Relaxed crystal structures

CdAs2 (I4122), relaxed in HSE06:
{"group": "I4_122", "cell": {"a": 8.064, "c": 4.711}, "sites": [["Cd", "4b", 0, 0, 0.5], ["As", "8f", 0.0633, 0.25, 0.125]]}

LaAs (Fm-3m), relaxed in HSE06:
{"group": "Fm-3m", "cell": {"a": 6.182}, "sites": [["La", "4a", 0, 0, 0], ["As", "4b", 0.5, 0.5, 0.5]]}

SrHfAs2 (R-3m), relaxed in HSE06:
{"group": "R-3m", "cell": {"a": 4.015, "c": 21.161}, "sites": [["Sr", "3a", 0, 0, 0], ["Hf", "3b", 0, 0, 0.5], ["As", "6c", 0, 0, 0.237]]}

SrThAs2 (R-3m), relaxed in HSE06:
{"group": "R-3m", "cell": {"a": 4.347, "c": 21.593}, "sites": [["Sr", "3a", 0, 0, 0], ["Th", "3b", 0, 0, 0.5], ["As", "6c", 0, 0, 0.2422]]}

CaSn2As2 (P-3m1), relaxed in HSE06:
{"group": "P-3m1", "cell": {"a": 4.08, "c": 9.649}, "sites": [["Ca", "1a", 0, 0, 0], ["As", "2d", "1/3", "2/3", 0.1936], ["Sn", "2d", "2/3", "1/3", 0.3441]]}

ZnSbAs (I212121), relaxed in HSE06:
{"group": "I2_12_12_1", "cell": {"a": 8.415, "b": 7.567, "c": 4.603}, "sites": [["As", "4a", 0.0569, 0, 0.25], ["Sb", "4b", 0.25, 0.7744, 0], ["Zn", "4c", 0, 0.25, 0.8903]]}

CaThAs2 (R-3m), relaxed in HSE06:
{"group": "R-3m", "cell": {"a": 4.282, "c": 20.721}, "sites": [["Ca", "3a", 0, 0, 0], ["Th", "3b", 0, 0, 0.5], ["As", "6c", 0, 0, 0.2468]]}

HfZnAs2 (P3m1), relaxed in HSE06:
{"group": "P3m1", "cell": {"a": 3.902, "c": 6.601}, "sites": [["Hf", "1a", 0, 0, 0], ["As", "1b", "1/3", "2/3", 0.2171], ["Zn", "1b", "1/3", "2/3", 0.5809], ["As", "1c", "2/3", "1/3", 0.7482]]}

ThZnAs2 (P3m1), relaxed in HSE06:
{"group": "P3m1", "cell": {"a": 4.253, "c": 6.668}, "sites": [["Th", "1a", 0, 0, 0], ["As", "1b", "1/3", "2/3", 0.2283], ["Zn", "1b", "1/3", "2/3", 0.5914], ["As", "1c", "2/3", "1/3", 0.7304]]}

SrAs2 (P21/m), relaxed in HSE06:
{"group": "P2_1/m", "cell": {"a": 4.665, "b": 3.823, "c": 8.777, "beta": 98.52}, "sites": [["Sr", "2e", 0.3948, 0.25, 0.2748], ["As", "2e", 0.8362, 0.25, 0.0205], ["As", "2e", 0.0614, 0.25, 0.5935]]}

Ga2SbAs (P-4m2), relaxed in HSE06:
{"group": "P-4m2", "cell": {"a": 4.187, "c": 5.901}, "sites": [["Ga", "2g", 0, 0.5, 0.2329], ["As", "1a", 0, 0, 0], ["Sb", "1c", 0.5, 0.5, 0.5]]}

ZnGeAs2 (P-4m2), relaxed in HSE06:
{"group": "P-4m2", "cell": {"a": 3.984, "c": 5.729}, "sites": [["Zn", "1a", 0, 0, 0], ["Ge", "1c", 0.5, 0.5, 0.5], ["As", "2g", 0, 0.5, 0.2463]]}

ThMgAs2 (R-3m), relaxed in r2SCAN:
{"group": "R-3m", "cell": {"a": 4.226, "c": 19.236}, "sites": [["Mg", "3a", 0, 0, 0], ["Th", "3b", 0, 0, 0.5], ["As", "6c", 0, 0, 0.2539]]}

CaThSbAs (R3m), relaxed in HSE06:
{"group": "R3m", "cell": {"a": 4.402, "c": 21.457}, "sites": [["Ca", "3a", 0, 0, 0], ["Th", "3a", 0, 0, 0.5101], ["As", "3a", 0, 0, 0.2496], ["Sb", "3a", 0, 0, 0.7552]]}
